Relaxed point defects in TaScRu2 (Fm-3m)

Each is one defect in a periodic cell, named by the atoms that it adds and removes. Nearby atoms may have rearranged, and its site needn't be the most stable one. Unless it was free, the lattice is the bulk crystal's, which may come from another functional.

One Ta vacancy (Ru32Sc16Ta15), relaxed in r2SCAN:
63
Lattice="-6.3286 6.3286 -6.3286 6.3286 6.3286 -6.3286 6.3286 -6.3286 -6.3286" pbc="T T T"
Ru 4.757 4.757 -14.235
Ta 3.156 3.156 -12.657
Sc 6.329 3.164 -12.657
Sc 3.164 6.329 -12.657
Ru 4.751 1.572 -11.086
Ru 7.906 1.572 -11.086
Ru 1.572 4.751 -11.086
Ru 4.757 4.757 -11.08
Ru 1.572 7.906 -11.086
Ru 1.646 1.646 -11.012
Sc 0 0 -9.642
Ta 3.156 0 -9.501
Sc 6.329 0 -9.493
Ta 9.501 0 -9.501
Ta 0 3.156 -9.501
Sc 3.164 3.164 -9.493
Ta 6.329 3.173 -9.484
Sc 0 6.329 -9.493
Ta 3.173 6.329 -9.484
Ta 0 9.501 -9.501
Ru 4.683 4.683 -7.974
Ru 1.572 -1.572 -7.906
Ru 4.757 -1.578 -7.9
Ru 7.9 -1.578 -7.9
Ru -1.572 1.572 -7.906
Ru 1.572 1.572 -7.906
Ru 4.757 1.578 -7.9
Ru 7.9 1.578 -7.9
Ru -1.578 4.757 -7.9
Ru 1.578 4.757 -7.9
Ru -1.578 7.9 -7.9
Ru 1.578 7.9 -7.9
Sc 6.329 -3.313 -6.329
Ta 3.173 -3.173 -6.329
Ta 0 0 -6.329
Sc 3.164 0 -6.329
Ta 6.329 0 -6.329
Ta -3.173 3.173 -6.329
Sc 0 3.164 -6.329
Ta 3.173 3.173 -6.329
Sc 6.329 3.313 -6.329
Sc -3.313 6.329 -6.329
Ta 0 6.329 -6.329
Sc 3.313 6.329 -6.329
Ru 1.572 -1.572 -4.751
Ru 4.757 -1.578 -4.757
Ru -1.572 1.572 -4.751
Ru 1.572 1.572 -4.751
Ru 4.757 1.578 -4.757
Ru -1.578 4.757 -4.757
Ru 1.578 4.757 -4.757
Ru 4.683 -4.683 -4.683
Ru -4.683 4.683 -4.683
Ru 4.683 4.683 -4.683
Sc 3.164 -3.164 -3.164
Ta 3.156 0 -3.156
Sc -3.164 3.164 -3.164
Ta 0 3.156 -3.156
Sc 3.164 3.164 -3.164
Sc 0 0 -3.015
Ru 1.646 -1.646 -1.646
Ru -1.646 1.646 -1.646
Ru 1.646 1.646 -1.646
